Relaxed structures: Pm-3m YPd3(111) on P63/mmc Mg(0001)

4 cells of YPd3(111) on 13 of Mg(0001), with [1-10] along [7-5-20]; the film is strained by −1.9% and −1.9% in the plane and +1.6% along its normal. The learned potential PET-MAD placed the film on the substrate, for up to three pairs of terminations. DFT then relaxed up to 6 Å on each side of the interface, with the rest of the substrate held and the rest of the film rigid, and the same atoms of each slab alone.

The interface (65 Mg, 60 Pd and 20 Y atoms), relaxed in r2SCAN+rVV10:
145
Lattice="-3.1418 10.8834 0 -7.8544 -8.1625 0 0 0 35.84" pbc="T T F"
Mg -7.854 -4.534 6.673
Mg -4.713 -4.534 6.673
Mg -9.425 -1.814 6.673
Mg -6.283 -1.814 6.673
Mg -3.142 -1.814 6.673
Mg -7.854 0.907 6.673
Mg -4.713 0.907 6.673
Mg -1.571 0.907 6.673
Mg -9.425 3.628 6.673
Mg -6.283 3.628 6.673
Mg -3.142 3.628 6.673
Mg -4.713 6.349 6.673
Mg -3.142 9.07 6.673
Mg -7.853 -6.35 9.29
Mg -6.282 -3.629 9.29
Mg -7.853 -0.908 9.29
Mg -4.711 -0.908 9.29
Mg -1.57 -0.908 9.29
Mg -9.424 1.813 9.29
Mg -6.282 1.813 9.29
Mg -3.14 1.813 9.29
Mg -7.853 4.534 9.29
Mg -4.711 4.534 9.29
Mg -1.57 4.534 9.29
Mg -6.282 7.254 9.29
Mg -3.14 7.254 9.29
Mg -7.854 -4.535 11.887
Mg -4.713 -4.535 11.887
Mg -9.425 -1.814 11.887
Mg -6.284 -1.814 11.887
Mg -3.142 -1.814 11.887
Mg -7.854 0.907 11.887
Mg -4.713 0.907 11.887
Mg -1.571 0.907 11.887
Mg -9.425 3.628 11.887
Mg -6.284 3.628 11.887
Mg -3.142 3.628 11.887
Mg -4.713 6.349 11.887
Mg -3.142 9.069 11.887
Mg -7.825 -0.86 14.402
Mg -4.722 -0.899 14.433
Mg -1.585 -0.908 14.43
Mg -3.145 1.812 14.433
Mg -7.864 4.539 14.397
Mg -1.558 4.483 14.401
Mg -3.21 7.262 14.408
Mg -7.858 -6.312 14.507
Mg -6.296 -3.578 14.524
Mg -9.479 1.797 14.523
Mg -6.328 1.803 14.504
Mg -4.679 4.517 14.524
Mg -6.264 7.231 14.503
Mg -9.421 -1.823 16.628
Mg -4.655 -4.599 16.989
Mg -3.229 -1.751 16.978
Mg -1.589 0.792 16.983
Mg -4.605 0.943 16.987
Mg -6.37 3.611 16.988
Mg -9.402 3.714 16.991
Mg -6.322 -1.524 17.181
Mg -2.872 3.511 17.181
Mg -3.38 8.885 17.186
Mg -7.622 -4.357 17.321
Mg -8.123 1.027 17.322
Mg -4.679 6.063 17.319
Pd -1.902 -1.08 19.231
Pd -4.719 -0.536 19.24
Pd -2.835 1.628 19.233
Pd -5.91 -5.277 19.295
Pd -8.192 2.973 19.292
Pd -6.343 5.035 19.292
Pd -8.837 -4.566 19.541
Pd -6.709 -2.596 19.479
Pd -7.346 0.087 19.545
Pd -10.121 0.953 19.483
Pd -3.627 4.381 19.474
Pd -4.271 7.213 19.544
Y -7.874 -7.233 19.722
Y -3.92 -3.169 19.718
Y -9.438 -1.807 19.682
Y -5.517 2.254 19.722
Y -3.151 0.006 21.815
Y -7.09 -4.102 21.896
Pd -5.135 -2.022 21.903
Pd -7.855 -1.373 21.938
Pd -5.88 0.671 21.936
Y -8.62 1.37 21.899
Pd -1.212 2.039 21.936
Pd -3.917 2.737 21.903
Pd -6.692 3.432 21.9
Pd -9.412 4.081 21.899
Pd -1.995 4.769 21.936
Y -4.74 5.473 21.897
Pd -7.488 6.112 21.898
Pd -2.751 7.508 21.939
Pd -5.507 8.195 21.934
Pd -3.546 10.187 21.903
Pd -7.472 -5.66 24.3
Pd -5.508 -3.619 24.3
Pd -8.257 -2.939 24.3
Pd -3.545 -1.578 24.3
Y -6.294 -0.898 24.3
Pd -9.043 -0.218 24.3
Pd -1.581 0.462 24.3
Pd -4.33 1.142 24.3
Pd -7.079 1.823 24.3
Pd -9.828 2.503 24.3
Y -2.367 3.183 24.3
Pd -5.116 3.863 24.3
Y -7.865 4.543 24.3
Pd -3.152 5.904 24.3
Pd -5.901 6.584 24.3
Y -3.938 8.625 24.3
Y -7.866 -7.243 26.657
Pd -5.912 -5.193 26.695
Pd -8.639 -4.517 26.697
Y -3.939 -3.162 26.657
Pd -6.692 -2.495 26.696
Y -9.437 -1.802 26.657
Pd -1.985 -1.112 26.695
Pd -4.712 -0.436 26.697
Pd -7.483 0.249 26.695
Pd -10.21 0.925 26.697
Pd -2.765 1.586 26.696
Y -5.51 2.279 26.657
Pd -8.263 2.946 26.696
Pd -3.556 4.33 26.695
Pd -6.283 5.006 26.697
Pd -4.336 7.027 26.696
Pd -5.116 -2.026 28.993
Pd -7.87 -1.346 28.993
Pd -5.902 0.697 28.994
Pd -1.189 2.055 28.993
Pd -3.943 2.735 28.993
Pd -6.687 3.415 28.993
Pd -9.441 4.095 28.993
Pd -1.975 4.778 28.994
Pd -7.473 6.138 28.994
Pd -2.76 7.497 28.993
Pd -5.514 8.177 28.993
Pd -3.546 10.22 28.994
Y -7.078 -4.063 29.179
Y -3.15 0.019 29.179
Y -8.649 1.379 29.179
Y -4.721 5.46 29.179

The strained slab of Pm-3m YPd3(111) alone (60 Pd and 20 Y atoms), relaxed in r2SCAN+rVV10:
80
Lattice="-3.1418 10.8834 0 -7.8544 -8.1625 0 0 0 23.04" pbc="T T F"
Y -7.868 -7.255 6.693
Y -3.94 -3.174 6.694
Y -9.438 -1.813 6.693
Y -5.511 2.268 6.693
Pd -5.899 -5.217 6.817
Pd -8.66 -4.535 6.817
Pd -6.686 -2.478 6.816
Pd -1.972 -1.136 6.817
Pd -4.733 -0.453 6.817
Pd -7.47 0.224 6.817
Pd -10.231 0.907 6.817
Pd -2.759 1.604 6.817
Pd -8.257 2.964 6.817
Pd -3.543 4.306 6.817
Pd -6.304 4.989 6.817
Pd -4.33 7.045 6.816
Pd -5.108 -2.046 9.133
Pd -7.88 -1.359 9.133
Pd -5.901 0.694 9.134
Pd -1.181 2.036 9.133
Pd -3.953 2.722 9.133
Pd -6.679 3.396 9.133
Pd -9.451 4.082 9.133
Pd -1.974 4.775 9.134
Pd -7.472 6.136 9.134
Pd -2.752 7.478 9.133
Pd -5.524 8.163 9.133
Pd -3.545 10.217 9.134
Y -7.082 -4.075 9.152
Y -3.154 0.006 9.152
Y -8.652 1.366 9.152
Y -4.725 5.448 9.152
Pd -7.474 -5.663 11.523
Pd -5.51 -3.622 11.523
Pd -8.259 -2.942 11.523
Pd -3.547 -1.581 11.523
Y -6.296 -0.901 11.523
Pd -9.045 -0.221 11.523
Pd -1.583 0.459 11.523
Pd -4.332 1.139 11.523
Pd -7.081 1.82 11.523
Pd -9.83 2.5 11.523
Y -2.369 3.18 11.523
Pd -5.117 3.86 11.523
Y -7.867 4.54 11.523
Pd -3.154 5.901 11.523
Pd -5.903 6.581 11.523
Y -3.939 8.622 11.523
Y -7.868 -7.246 13.879
Pd -5.914 -5.196 13.918
Pd -8.641 -4.52 13.92
Y -3.941 -3.165 13.879
Pd -6.694 -2.498 13.918
Y -9.439 -1.805 13.879
Pd -1.987 -1.115 13.918
Pd -4.714 -0.439 13.92
Pd -7.485 0.246 13.918
Pd -10.212 0.922 13.92
Pd -2.767 1.583 13.918
Y -5.512 2.276 13.879
Pd -8.265 2.943 13.918
Pd -3.558 4.327 13.918
Pd -6.285 5.003 13.92
Pd -4.338 7.024 13.918
Pd -5.118 -2.029 16.215
Pd -7.872 -1.349 16.215
Pd -5.904 0.694 16.216
Pd -1.191 2.052 16.215
Pd -3.945 2.732 16.215
Pd -6.689 3.412 16.215
Pd -9.443 4.092 16.215
Pd -1.977 4.775 16.216
Pd -7.475 6.135 16.216
Pd -2.762 7.494 16.215
Pd -5.516 8.174 16.215
Pd -3.548 10.217 16.216
Y -7.08 -4.066 16.401
Y -3.152 0.016 16.401
Y -8.65 1.376 16.401
Y -4.723 5.457 16.401
